Relaxed structures from a DFT study of La on Cu's site at the intrinsic stacking fault on (111) in Cu (Fm-3m)

They can include metastable forms and reference structures, such as a clean host or a free molecule. Learned potentials proposed many of the starting structures, and made any amorphous part.

A guest at one site (Cu131La), relaxed in r2SCAN:
132
Lattice="7.5852 -4.3793 0 0 8.7586 0 0 0 22.7193" pbc="T T T"
Cu 5.054 -2.918 2.039
Cu 7.583 -2.918 2.03
Cu 3.787 -0.727 2.029
Cu 6.318 -0.728 2.039
Cu 2.53 1.461 2.03
Cu 5.06 1.461 2.039
Cu 1.264 3.644 2.029
Cu 3.796 3.651 2.039
Cu 6.326 3.652 2.029
Cu 0 5.836 2.039
Cu 2.528 5.836 2.039
Cu 1.264 8.027 2.03
Cu 6.318 -3.645 4.079
Cu 7.58 -1.459 4.079
Cu 5.036 -1.448 4.076
Cu 1.264 0.73 4.067
Cu 3.796 0.734 4.079
Cu 6.321 0.73 4.101
Cu 2.534 2.92 4.079
Cu 5.077 2.931 4.076
Cu 1.264 5.085 4.076
Cu 3.793 5.109 4.101
Cu 0.002 7.294 4.079
Cu 2.526 7.294 4.079
Cu 6.272 -2.162 6.091
Cu 2.533 -0.003 6.106
Cu 1.264 2.195 6.106
Cu 3.841 2.218 6.091
Cu 7.581 4.377 6.106
Cu 1.264 6.513 6.091
Cu 5.043 0.011 6.16
Cu 7.583 -0.018 6.16
Cu 6.338 2.196 6.16
Cu 2.531 4.362 6.16
Cu 5.071 4.39 6.16
Cu 3.776 6.575 6.16
Cu 7.499 -2.87 8.06
Cu 2.614 1.509 8.06
Cu 1.264 7.93 8.06
Cu 5.027 -2.894 8.213
Cu 3.753 -0.707 8.245
Cu 6.284 -0.717 8.213
Cu 5.087 1.486 8.213
Cu 1.264 3.604 8.245
Cu 3.83 3.662 8.213
Cu 6.361 3.672 8.245
Cu 0.008 5.8 8.213
Cu 2.521 5.8 8.213
Cu 5.019 -1.438 10.32
Cu 7.469 -1.345 10.316
La 1.264 0.73 10.339
Cu 6.321 0.73 10.316
Cu 3.951 0.773 10.316
Cu 7.544 2.761 10.316
Cu 5.095 2.941 10.32
Cu 2.645 3.035 10.316
Cu 1.264 5.066 10.32
Cu 3.793 5.109 10.316
Cu 6.163 5.153 10.316
Cu 2.57 7.14 10.316
Cu 5.025 -2.902 12.428
Cu 3.756 -0.709 12.409
Cu 6.29 -0.712 12.428
Cu 5.088 1.478 12.428
Cu 1.264 3.607 12.409
Cu 3.824 3.668 12.428
Cu 6.358 3.671 12.409
Cu 0 5.803 12.428
Cu 2.529 5.803 12.428
Cu 7.484 -2.861 12.58
Cu 2.63 1.518 12.58
Cu 1.264 7.912 12.58
Cu 2.56 -1.473 14.536
Cu 5.068 -1.466 14.492
Cu 1.264 0.73 14.518
Cu 3.819 0.709 14.536
Cu 6.321 0.73 14.496
Cu 5.046 2.913 14.492
Cu 7.554 2.907 14.536
Cu 0.004 2.953 14.536
Cu 2.524 2.953 14.536
Cu 1.264 5.122 14.492
Cu 3.793 5.109 14.496
Cu 6.294 5.089 14.536
Cu 3.804 -2.194 16.564
Cu 6.325 -2.192 16.56
Cu 0 0 16.567
Cu 2.529 0 16.567
Cu 5.066 -0.008 16.564
Cu 1.264 2.19 16.567
Cu 3.789 2.188 16.56
Cu 6.309 2.186 16.564
Cu 0.002 4.391 16.564
Cu 2.526 4.391 16.564
Cu 5.048 4.371 16.564
Cu 1.264 6.573 16.56
Cu 5.059 -2.921 18.611
Cu 1.264 -0.731 18.612
Cu 3.794 -0.731 18.609
Cu 6.324 -0.731 18.611
Cu -0.001 1.46 18.612
Cu 2.529 1.46 18.612
Cu 5.054 1.458 18.611
Cu 3.79 3.648 18.611
Cu 6.32 3.649 18.609
Cu 1.264 3.651 18.609
Cu 0 5.842 18.611
Cu 2.529 5.842 18.611
Cu 2.529 -1.46 20.659
Cu 5.056 -1.459 20.661
Cu 1.264 0.73 20.655
Cu 3.793 0.729 20.659
Cu 6.321 0.73 20.656
Cu 0 2.92 20.659
Cu 2.528 2.92 20.659
Cu 5.057 2.92 20.661
Cu 7.584 2.919 20.659
Cu 1.264 5.109 20.661
Cu 3.793 5.109 20.656
Cu 6.32 5.108 20.659
Cu 6.32 -2.189 22.705
Cu 0.001 0.001 22.702
Cu 2.527 0.001 22.702
Cu 5.057 0.002 22.707
Cu 7.583 0 22.707
Cu 1.264 2.188 22.702
Cu 3.793 2.19 22.705
Cu 6.322 2.188 22.707
Cu 2.53 4.379 22.707
Cu 5.056 4.381 22.707
Cu 1.264 6.568 22.705
Cu 3.791 6.567 22.707

A guest at one site (Cu131La), relaxed in r2SCAN:
132
Lattice="7.5852 -4.3793 0 0 8.7586 0 0 0 22.7193" pbc="T T T"
Cu 5.057 -2.92 2.033
Cu 7.582 -2.915 2.017
Cu 3.79 -0.735 2.017
Cu 6.301 -0.718 2.011
Cu 2.528 1.46 2.005
Cu 5.06 1.464 2.017
Cu 1.259 3.65 2.017
Cu 3.798 3.65 2.017
Cu 6.341 3.661 2.011
Cu 0 5.839 2.033
Cu 2.528 5.816 2.011
Cu 1.267 8.024 2.017
Cu 7.538 -1.432 4.029
Cu 1.26 0.727 4.045
Cu 3.797 0.727 4.045
Cu 2.528 2.925 4.045
Cu 5.104 2.947 4.029
Cu 2.528 7.244 4.029
Cu 6.332 -3.639 4.093
Cu 5.042 -1.455 4.093
Cu 6.31 0.741 4.093
Cu 1.261 5.094 4.093
Cu 3.796 5.094 4.093
Cu 0.015 7.303 4.093
Cu 2.528 -0.097 6.002
Cu 1.18 2.238 6.002
Cu 3.876 2.238 6.002
Cu 6.295 -2.17 6.149
Cu 7.556 0.012 6.149
Cu 6.346 2.209 6.149
Cu 5.086 4.392 6.149
Cu 1.268 6.537 6.149
Cu 3.789 6.537 6.149
Cu 0.028 0.016 6.171
Cu 5.029 0.016 6.171
Cu 2.528 4.347 6.171
Cu 5.057 -2.92 8.246
Cu 0 5.839 8.246
Cu 7.428 -2.914 8.25
Cu 3.866 -0.869 8.25
Cu 6.317 -0.727 8.253
La 2.528 1.46 8.275
Cu 5.214 1.465 8.25
Cu 6.325 3.652 8.253
Cu 1.181 3.783 8.25
Cu 3.876 3.783 8.25
Cu 2.528 5.834 8.253
Cu 1.191 7.89 8.25
Cu 2.528 -1.43 10.347
Cu 0.025 2.905 10.347
Cu 5.031 2.905 10.347
Cu 5.082 -1.479 10.352
Cu 6.351 0.718 10.352
Cu 7.56 2.9 10.352
Cu 1.26 5.141 10.352
Cu 3.797 5.141 10.352
Cu 6.291 5.097 10.352
Cu 1.158 0.669 10.503
Cu 3.898 0.669 10.503
Cu 2.528 3.042 10.503
Cu 5.057 -2.92 12.429
Cu 6.304 -0.72 12.427
Cu 2.528 1.46 12.439
Cu 6.338 3.659 12.427
Cu 0 5.839 12.429
Cu 2.528 5.819 12.427
Cu 7.559 -2.896 12.47
Cu 3.785 -0.765 12.47
Cu 5.083 1.484 12.47
Cu 1.23 3.66 12.47
Cu 3.827 3.66 12.47
Cu 1.272 7.994 12.47
Cu 5.061 -1.464 14.5
Cu 7.578 -1.456 14.508
Cu 1.264 0.73 14.495
Cu 3.793 0.73 14.495
Cu 6.326 0.728 14.5
Cu 2.528 2.92 14.495
Cu 5.063 2.923 14.508
Cu 7.581 2.916 14.5
Cu 1.263 5.115 14.5
Cu 3.794 5.115 14.5
Cu 6.316 5.108 14.5
Cu 2.528 7.291 14.508
Cu 3.794 -2.189 16.55
Cu 6.321 -2.191 16.55
Cu 2.528 0 16.545
Cu 5.058 0 16.543
Cu 1.264 2.19 16.545
Cu 3.793 2.19 16.545
Cu 6.321 2.189 16.55
Cu 0.001 4.38 16.55
Cu 2.528 4.38 16.543
Cu 5.056 4.38 16.55
Cu 7.584 4.379 16.543
Cu 1.263 6.569 16.55
Cu 5.057 -2.92 18.596
Cu 1.263 -0.73 18.594
Cu 3.793 -0.73 18.594
Cu 6.32 -0.73 18.597
Cu 0 1.459 18.594
Cu 2.528 1.46 18.588
Cu 5.057 1.459 18.594
Cu 6.322 3.65 18.597
Cu 1.265 3.65 18.594
Cu 3.792 3.65 18.594
Cu 0 5.839 18.596
Cu 2.528 5.838 18.597
Cu 6.321 -3.648 20.644
Cu 2.528 -1.46 20.64
Cu 5.055 -1.461 20.644
Cu 1.266 0.731 20.636
Cu 3.791 0.731 20.636
Cu 6.321 0.732 20.644
Cu 0 2.92 20.64
Cu 2.528 2.917 20.636
Cu 5.057 2.92 20.64
Cu 1.263 5.109 20.644
Cu 3.794 5.109 20.644
Cu 0.001 7.298 20.644
Cu 6.319 -2.188 22.693
Cu 0.006 0.003 22.684
Cu 2.528 -0.002 22.686
Cu 5.051 0.003 22.684
Cu 7.583 0.001 22.693
Cu 1.262 2.191 22.686
Cu 3.794 2.191 22.686
Cu 6.323 2.191 22.693
Cu 2.528 4.372 22.684
Cu 5.059 4.38 22.693
Cu 1.264 6.566 22.693
Cu 3.792 6.566 22.693

A guest at one site (Cu131La), relaxed in r2SCAN:
132
Lattice="7.5852 -4.3793 0 0 8.7586 0 0 0 22.7193" pbc="T T T"
Cu 5.007 -2.891 1.962
Cu 1.269 -0.733 1.977
Cu 3.781 -0.718 2.028
Cu 6.317 -0.746 2.028
Cu 0 1.465 1.977
Cu 2.578 1.489 1.962
Cu 5.072 1.464 2.028
Cu 1.268 3.634 2.028
Cu 6.316 3.647 1.977
Cu 3.804 3.661 2.028
Cu 0 5.781 1.962
Cu 2.513 5.843 2.028
Cu 6.233 -3.599 3.93
Cu 1.352 0.781 3.93
Cu 0 7.197 3.93
Cu 2.501 -1.444 4.105
Cu 5.027 -1.446 4.086
Cu 3.819 0.749 4.086
Cu 6.324 0.698 4.086
Cu 0 2.888 4.105
Cu 2.558 2.933 4.086
Cu 5.084 2.935 4.105
Cu 1.261 5.077 4.086
Cu 3.766 5.128 4.086
Cu 3.793 -2.19 6.188
Cu 6.242 -2.054 6.188
La 0 0 6.188
Cu 2.685 0 6.188
Cu 5.057 0 6.187
Cu 6.242 2.054 6.188
Cu 3.793 2.19 6.188
Cu 1.343 2.326 6.188
Cu 0 4.379 6.188
Cu 2.528 4.379 6.187
Cu 4.9 4.379 6.188
Cu 1.343 6.433 6.188
Cu 5.084 -2.935 8.27
Cu 3.82 -0.748 8.288
Cu 6.323 -0.697 8.288
Cu 2.502 1.444 8.27
Cu 5.027 1.446 8.288
Cu 3.766 3.631 8.288
Cu 1.262 3.682 8.288
Cu 2.558 5.825 8.288
Cu 0 5.87 8.27
Cu 1.354 -0.782 8.441
Cu 0 1.564 8.441
Cu 6.231 3.597 8.441
Cu 6.317 -3.647 10.395
Cu 2.578 -1.488 10.415
Cu 5.072 -1.462 10.351
Cu 1.269 0.732 10.395
Cu 3.783 0.718 10.351
Cu 6.315 0.744 10.351
Cu 2.513 2.917 10.351
Cu 5.007 2.891 10.415
Cu 0 2.977 10.415
Cu 1.27 5.123 10.351
Cu 3.802 5.097 10.351
Cu 0 7.294 10.395
Cu 5.05 -2.915 12.428
Cu 1.268 -0.732 12.438
Cu 3.8 -0.724 12.438
Cu 6.312 -0.727 12.438
Cu 0 1.464 12.438
Cu 2.536 1.464 12.428
Cu 5.059 1.451 12.438
Cu 6.317 3.647 12.438
Cu 1.273 3.652 12.438
Cu 3.786 3.656 12.438
Cu 0 5.831 12.428
Cu 2.526 5.83 12.438
Cu 6.319 -3.648 14.482
Cu 2.53 -1.461 14.484
Cu 5.057 -1.46 14.487
Cu 1.266 0.731 14.482
Cu 3.792 0.73 14.487
Cu 6.321 0.73 14.487
Cu 0 2.921 14.484
Cu 2.528 2.919 14.487
Cu 5.055 2.919 14.484
Cu 1.264 5.11 14.487
Cu 3.793 5.109 14.487
Cu 0 7.296 14.482
Cu 3.793 -2.19 16.535
Cu 6.321 -2.189 16.531
Cu 0 0 16.524
Cu 2.529 -0.001 16.531
Cu 5.057 0 16.531
Cu 1.264 2.19 16.531
Cu 3.793 2.19 16.535
Cu 6.32 2.19 16.531
Cu 0 4.379 16.535
Cu 2.528 4.379 16.531
Cu 5.056 4.379 16.531
Cu 1.265 6.569 16.531
Cu 5.056 -2.919 18.577
Cu 1.262 -0.729 18.572
Cu 3.793 -0.728 18.58
Cu 6.319 -0.73 18.58
Cu 0 1.457 18.572
Cu 2.529 1.46 18.577
Cu 5.058 1.458 18.58
Cu 1.266 3.649 18.58
Cu 3.792 3.651 18.58
Cu 6.323 3.651 18.572
Cu 0 5.839 18.577
Cu 2.527 5.838 18.58
Cu 6.319 -3.648 20.62
Cu 2.522 -1.456 20.618
Cu 5.054 -1.459 20.629
Cu 1.266 0.731 20.62
Cu 3.795 0.732 20.629
Cu 6.321 0.727 20.629
Cu 0 2.912 20.618
Cu 2.531 2.921 20.629
Cu 5.063 2.923 20.618
Cu 1.264 5.106 20.629
Cu 3.79 5.111 20.629
Cu 0 7.297 20.62
Cu 3.771 -2.177 22.665
Cu 6.315 -2.189 22.67
Cu 0 0 22.658
Cu 2.532 0.005 22.67
Cu 5.057 0 22.687
Cu 1.27 2.19 22.67
Cu 3.814 2.202 22.665
Cu 6.324 2.184 22.67
Cu 0 4.355 22.665
Cu 2.528 4.379 22.687
Cu 5.054 4.384 22.67
Cu 1.262 6.564 22.67

A guest at one site (Cu131La), relaxed in r2SCAN:
132
Lattice="7.5852 -4.3793 0 0 8.7586 0 0 0 22.7193" pbc="T T T"
Cu 5.057 -2.92 2.059
Cu 7.428 -2.92 2.059
Cu 3.871 -0.866 2.059
Cu 6.321 -0.73 2.059
La 2.528 1.46 2.059
Cu 5.214 1.46 2.059
Cu 6.321 3.649 2.059
Cu 1.186 3.786 2.059
Cu 3.871 3.786 2.059
Cu 0 5.839 2.059
Cu 2.528 5.839 2.059
Cu 1.186 7.893 2.059
Cu 2.528 -1.428 4.142
Cu 0.027 2.904 4.142
Cu 5.03 2.904 4.142
Cu 5.086 -1.473 4.161
Cu 6.347 0.711 4.161
Cu 7.556 2.906 4.161
Cu 1.267 5.141 4.161
Cu 3.79 5.141 4.161
Cu 6.295 5.09 4.161
Cu 1.177 0.679 4.316
Cu 3.88 0.679 4.316
Cu 2.528 3.021 4.316
Cu 3.797 -2.174 6.219
Cu 6.332 -2.201 6.219
Cu 6.31 2.178 6.219
Cu 0.015 4.375 6.219
Cu 5.041 4.375 6.219
Cu 1.26 6.584 6.219
Cu 2.528 -0.006 6.268
Cu 5.107 -0.029 6.284
Cu 1.259 2.192 6.268
Cu 3.797 2.192 6.268
Cu 2.528 4.437 6.284
Cu 7.535 4.351 6.284
Cu 5.057 -2.92 8.278
Cu 7.582 -2.924 8.294
Cu 3.798 -0.73 8.294
Cu 6.342 -0.742 8.3
Cu 2.528 1.46 8.306
Cu 5.06 1.455 8.294
Cu 6.3 3.637 8.3
Cu 1.267 3.655 8.294
Cu 3.79 3.655 8.294
Cu 0 5.839 8.278
Cu 2.528 5.863 8.3
Cu 1.259 8.028 8.294
Cu 5.059 -1.461 10.34
Cu 1.261 0.728 10.346
Cu 3.795 0.728 10.346
Cu 6.323 0.728 10.34
Cu 2.528 2.923 10.346
Cu 7.583 2.919 10.34
Cu 1.265 5.112 10.34
Cu 3.792 5.112 10.34
Cu 6.319 5.108 10.34
Cu 2.528 -1.453 10.35
Cu 0.006 2.916 10.35
Cu 5.051 2.916 10.35
Cu 5.057 -2.92 12.397
Cu 7.583 -2.921 12.402
Cu 3.795 -0.731 12.402
Cu 6.321 -0.73 12.402
Cu 2.528 1.46 12.396
Cu 5.059 1.458 12.402
Cu 6.32 3.649 12.402
Cu 1.265 3.652 12.402
Cu 3.792 3.652 12.402
Cu 0 5.839 12.397
Cu 2.528 5.84 12.402
Cu 1.262 8.028 12.402
Cu 2.528 -1.46 14.45
Cu 1.266 0.731 14.447
Cu 3.791 0.731 14.447
Cu 0 2.919 14.45
Cu 2.528 2.918 14.447
Cu 5.057 2.919 14.45
Cu 6.32 -3.648 14.452
Cu 5.056 -1.462 14.452
Cu 6.322 0.731 14.452
Cu 1.262 5.11 14.452
Cu 3.794 5.11 14.452
Cu 0 7.297 14.452
Cu 6.319 -2.188 16.501
Cu 0.006 0.003 16.491
Cu 2.528 -0.002 16.493
Cu 5.051 0.003 16.491
Cu 7.583 0.001 16.501
Cu 1.263 2.191 16.493
Cu 3.794 2.191 16.493
Cu 6.323 2.191 16.501
Cu 2.528 4.373 16.491
Cu 5.059 4.38 16.501
Cu 1.264 6.566 16.501
Cu 3.792 6.566 16.501
Cu 7.582 -2.915 18.542
Cu 3.79 -0.735 18.542
Cu 6.3 -0.718 18.537
Cu 2.528 1.46 18.53
Cu 5.06 1.464 18.542
Cu 1.259 3.65 18.542
Cu 3.798 3.65 18.542
Cu 6.342 3.662 18.537
Cu 2.528 5.815 18.537
Cu 1.267 8.024 18.542
Cu 5.057 -2.92 18.559
Cu 0 5.839 18.559
Cu 6.332 -3.638 20.619
Cu 5.041 -1.456 20.619
Cu 7.535 -1.431 20.552
Cu 1.259 0.727 20.569
Cu 3.797 0.727 20.569
Cu 6.31 0.741 20.619
Cu 2.528 2.925 20.569
Cu 5.107 2.948 20.552
Cu 1.26 5.094 20.619
Cu 3.797 5.094 20.619
Cu 2.528 7.241 20.552
Cu 0.016 7.303 20.619
Cu 2.528 -0.102 22.521
Cu 1.176 2.24 22.521
Cu 3.881 2.24 22.521
Cu 6.295 -2.171 22.677
Cu 0.027 0.016 22.696
Cu 5.029 0.016 22.696
Cu 7.556 0.013 22.677
Cu 6.347 2.208 22.677
Cu 2.528 4.348 22.696
Cu 5.086 4.393 22.677
Cu 1.267 6.537 22.677
Cu 3.79 6.537 22.677

A guest at one site (Cu131La), relaxed in r2SCAN:
132
Lattice="7.5852 -4.3793 0 0 8.7586 0 0 0 22.7193" pbc="T T T"
Cu 5.084 -2.935 2.078
Cu 3.819 -0.749 2.097
Cu 6.324 -0.698 2.097
Cu 2.501 1.444 2.078
Cu 5.027 1.446 2.097
Cu 3.766 3.631 2.097
Cu 1.261 3.682 2.097
Cu 2.558 5.826 2.097
Cu 0 5.871 2.078
Cu 1.352 -0.781 2.252
Cu 0 1.561 2.252
Cu 6.233 3.599 2.252
Cu 6.316 -3.647 4.205
Cu 2.578 -1.489 4.221
Cu 5.072 -1.464 4.155
Cu 1.269 0.733 4.205
Cu 3.781 0.719 4.155
Cu 6.317 0.745 4.155
Cu 2.513 2.915 4.155
Cu 5.007 2.891 4.221
Cu 0 2.977 4.221
Cu 1.268 5.125 4.155
Cu 3.804 5.098 4.155
Cu 0 7.293 4.205
Cu 3.813 -2.202 6.236
Cu 6.323 -2.185 6.231
Cu 0 0 6.243
Cu 2.532 -0.005 6.231
Cu 5.057 0 6.214
Cu 1.262 2.195 6.231
Cu 3.772 2.178 6.236
Cu 6.315 2.189 6.231
Cu 0 4.403 6.236
Cu 2.528 4.379 6.214
Cu 5.054 4.375 6.231
Cu 1.27 6.568 6.231
Cu 5.062 -2.923 8.282
Cu 1.266 -0.731 8.279
Cu 3.795 -0.731 8.272
Cu 6.321 -0.727 8.272
Cu 0 1.462 8.279
Cu 2.523 1.457 8.282
Cu 5.054 1.459 8.272
Cu 3.79 3.648 8.272
Cu 6.319 3.648 8.279
Cu 1.264 3.652 8.272
Cu 0 5.846 8.282
Cu 2.531 5.838 8.272
Cu 6.322 -3.65 10.33
Cu 2.53 -1.461 10.328
Cu 5.058 -1.458 10.325
Cu 1.263 0.729 10.33
Cu 3.794 0.728 10.325
Cu 6.319 0.73 10.325
Cu 0 2.921 10.328
Cu 2.527 2.921 10.325
Cu 5.055 2.919 10.328
Cu 1.266 5.109 10.325
Cu 3.792 5.107 10.325
Cu 0 7.3 10.33
Cu 5.055 -2.919 12.381
Cu 1.263 -0.729 12.38
Cu 3.794 -0.728 12.385
Cu 6.319 -0.73 12.385
Cu 0 1.459 12.38
Cu 2.53 1.461 12.381
Cu 5.058 1.458 12.385
Cu 1.266 3.649 12.385
Cu 3.792 3.651 12.385
Cu 6.322 3.65 12.38
Cu 0 5.837 12.381
Cu 2.527 5.837 12.385
Cu 6.319 -3.648 14.43
Cu 2.523 -1.457 14.428
Cu 5.054 -1.459 14.438
Cu 1.266 0.731 14.43
Cu 3.795 0.731 14.438
Cu 6.321 0.727 14.438
Cu 0 2.913 14.428
Cu 2.531 2.921 14.438
Cu 5.062 2.923 14.428
Cu 1.264 5.107 14.438
Cu 3.79 5.111 14.438
Cu 0 7.297 14.43
Cu 3.772 -2.178 16.473
Cu 6.315 -2.189 16.478
Cu 0 0 16.466
Cu 2.532 0.005 16.478
Cu 5.057 0 16.495
Cu 1.27 2.19 16.478
Cu 3.813 2.202 16.473
Cu 6.323 2.185 16.478
Cu 0 4.355 16.473
Cu 2.528 4.379 16.495
Cu 5.054 4.384 16.478
Cu 1.262 6.564 16.478
Cu 5.007 -2.891 18.489
Cu 1.269 -0.733 18.505
Cu 0 1.465 18.505
Cu 2.578 1.489 18.489
Cu 6.316 3.647 18.505
Cu 0 5.781 18.489
Cu 3.781 -0.719 18.555
Cu 6.317 -0.745 18.555
Cu 5.072 1.464 18.555
Cu 1.268 3.634 18.555
Cu 3.804 3.661 18.555
Cu 2.513 5.843 18.555
Cu 6.233 -3.599 20.457
Cu 1.352 0.781 20.457
Cu 0 7.197 20.457
Cu 2.501 -1.444 20.632
Cu 5.027 -1.446 20.613
Cu 3.819 0.749 20.613
Cu 6.324 0.698 20.613
Cu 0 2.888 20.632
Cu 2.558 2.933 20.613
Cu 5.084 2.935 20.632
Cu 1.261 5.077 20.613
Cu 3.766 5.128 20.613
Cu 3.793 -2.19 22.714
Cu 6.242 -2.054 22.714
La 0 0 22.714
Cu 2.686 0 22.714
Cu 5.057 0 22.714
Cu 6.242 2.054 22.714
Cu 3.793 2.19 22.714
Cu 1.343 2.326 22.714
Cu 0 4.379 22.714
Cu 2.528 4.379 22.714
Cu 4.9 4.379 22.714
Cu 1.343 6.433 22.714
